Relaxed structures: P42/mnm SnO2(110) on Pnma GeS(100)

3 cells of SnO2(110) on 4 of GeS(100), with [1-1-1] along [010]; the film is strained by +2.6% and −4.1% in the plane and +0.6% along its normal. The learned potential PET-MAD placed the film on the substrate, for up to three pairs of terminations. DFT then relaxed up to 6 Å on each side of the interface, with the rest of the substrate held and the rest of the film rigid, and the same atoms of each slab alone.

The strained slab of P42/mnm SnO2(110) alone (72 O and 36 Sn atoms), relaxed in r2SCAN+rVV10:
108
Lattice="-7.2042 0 0 -3.6021 -8.8186 0 0 0 33.6" pbc="T T F"
O -6.142 -6.837 7
O -7.343 -3.897 7
O -1.339 -0.958 7
Sn -5.541 -8.307 8.174
O -3.671 -7.355 8.204
O -8.612 -6.319 8.204
Sn -6.741 -5.367 8.175
O -4.871 -4.415 8.204
O -2.608 -3.38 8.204
Sn -7.942 -2.428 8.175
O -6.071 -1.476 8.204
O -3.809 -0.441 8.204
Sn -9.143 -8.307 8.465
Sn -3.139 -5.367 8.465
Sn -4.34 -2.428 8.465
O -6.14 -6.836 9.638
O -7.341 -3.897 9.638
O -1.338 -0.957 9.638
O -9.141 -8.306 10.45
O -3.138 -5.367 10.451
O -4.338 -2.427 10.45
O -4.343 -7.766 11.738
Sn -6.139 -6.836 11.681
O -7.935 -5.906 11.74
O -5.543 -4.826 11.738
Sn -7.339 -3.896 11.681
O -1.931 -2.966 11.74
O -6.744 -1.887 11.738
Sn -1.336 -0.957 11.681
O -3.132 -0.026 11.74
Sn -9.741 -6.836 11.782
Sn -3.737 -3.896 11.782
Sn -4.938 -0.957 11.782
O -9.14 -8.306 13.046
O -3.137 -5.366 13.046
O -4.337 -2.427 13.046
O -6.136 -6.835 13.791
O -7.336 -3.896 13.791
O -1.333 -0.956 13.791
Sn -9.137 -8.303 15.109
Sn -5.534 -8.304 15.11
O -3.719 -7.36 15.11
O -8.553 -6.306 15.108
Sn -6.735 -5.364 15.11
Sn -3.134 -5.364 15.109
O -4.919 -4.421 15.11
O -2.549 -3.366 15.108
Sn -7.936 -2.425 15.11
Sn -4.335 -2.424 15.109
O -6.12 -1.481 15.11
O -3.75 -0.427 15.108
O -6.138 -6.836 16.428
O -7.339 -3.896 16.428
O -1.336 -0.957 16.428
O -9.137 -8.305 17.172
O -3.134 -5.365 17.172
O -4.335 -2.426 17.172
O -4.35 -7.776 18.489
Sn -9.737 -6.834 18.491
Sn -6.136 -6.833 18.491
O -7.921 -5.89 18.491
O -5.551 -4.836 18.489
Sn -7.336 -3.894 18.491
Sn -3.733 -3.895 18.491
O -1.917 -2.951 18.491
O -6.752 -1.897 18.489
Sn -4.934 -0.955 18.491
Sn -1.333 -0.954 18.491
O -3.118 -0.011 18.491
O -9.14 -8.306 19.809
O -3.137 -5.366 19.809
O -4.337 -2.427 19.809
O -6.136 -6.835 20.553
O -7.336 -3.896 20.553
O -1.333 -0.956 20.553
Sn -5.539 -8.306 21.817
Sn -6.74 -5.367 21.817
Sn -7.94 -2.427 21.817
Sn -9.141 -8.306 21.915
O -3.731 -7.374 21.863
O -8.548 -6.299 21.861
Sn -3.138 -5.367 21.915
O -4.931 -4.434 21.863
O -2.545 -3.36 21.861
Sn -4.338 -2.427 21.915
O -6.132 -1.495 21.863
O -3.745 -0.42 21.861
O -6.141 -6.838 23.145
O -7.342 -3.898 23.145
O -1.338 -0.958 23.145
O -9.141 -8.307 23.966
O -3.137 -5.368 23.966
O -4.338 -2.428 23.966
Sn -6.141 -6.836 25.136
Sn -7.341 -3.896 25.136
Sn -1.338 -0.957 25.136
O -4.411 -7.792 25.412
Sn -9.743 -6.837 25.425
O -7.871 -5.882 25.413
O -5.612 -4.852 25.412
Sn -3.74 -3.897 25.425
O -1.867 -2.942 25.413
O -6.813 -1.913 25.412
Sn -4.94 -0.958 25.425
O -3.068 -0.003 25.413
O -9.147 -8.308 26.601
O -3.143 -5.368 26.601
O -4.344 -2.429 26.601
